Relaxed crystal structures

CeOsPN (P4/nmm), relaxed in r2SCAN:
{"group": "P4/nmm", "origin": 2, "cell": {"a": 4.002, "c": 8.23}, "sites": [["Ce", "2c", 0.25, 0.25, 0.3665], ["Os", "2a", 0.75, 0.25, 0], ["P", "2c", 0.25, 0.25, 0.8543], ["N", "2b", 0.75, 0.25, 0.5]]}

Ce2BiN2 (I4/mmm), relaxed in r2SCAN:
{"group": "I4/mmm", "cell": {"a": 3.964, "c": 13.784}, "sites": [["Ce", "4e", 0, 0, 0.3302], ["N", "4d", 0, 0.5, 0.25], ["Bi", "2a", 0, 0, 0]]}

CeReN3 (Pm-3m), relaxed in r2SCAN:
{"group": "Pm-3m", "cell": {"a": 3.92}, "sites": [["Ce", "1a", 0, 0, 0], ["Re", "1b", 0.5, 0.5, 0.5], ["N", "3c", 0, 0.5, 0.5]]}

CeIrPN (P4/nmm), relaxed in r2SCAN:
{"group": "P4/nmm", "origin": 2, "cell": {"a": 3.96, "c": 8.393}, "sites": [["Ce", "2c", 0.25, 0.25, 0.3671], ["Ir", "2a", 0.75, 0.25, 0], ["P", "2c", 0.25, 0.25, 0.8471], ["N", "2b", 0.75, 0.25, 0.5]]}

CeSbN (P4/nmm), relaxed in r2SCAN:
{"group": "P4/nmm", "origin": 2, "cell": {"a": 4.192, "c": 7.617}, "sites": [["Ce", "2c", 0.25, 0.25, 0.3665], ["Sb", "2a", 0.75, 0.25, 0], ["N", "2b", 0.75, 0.25, 0.5]]}

CeAsN (P4/nmm), relaxed in r2SCAN:
{"group": "P4/nmm", "origin": 2, "cell": {"a": 3.977, "c": 7.447}, "sites": [["Ce", "2c", 0.25, 0.25, 0.3506], ["As", "2a", 0.75, 0.25, 0], ["N", "2b", 0.75, 0.25, 0.5]]}

CeSnN (P4/nmm), relaxed in r2SCAN:
{"group": "P4/nmm", "origin": 2, "cell": {"a": 4.157, "c": 7.842}, "sites": [["Ce", "2c", 0.25, 0.25, 0.3702], ["Sn", "2a", 0.75, 0.25, 0], ["N", "2b", 0.75, 0.25, 0.5]]}

CeThSb2N2 (P4mm), relaxed in r2SCAN:
{"group": "P4mm", "cell": {"a": 4.231, "c": 7.719}, "sites": [["Ce", "1a", 0, 0, 0.3645], ["Th", "1b", 0.5, 0.5, 0.6359], ["Sb", "2c", 0.5, 0, 0.0074], ["N", "2c", 0.5, 0, 0.4985]]}
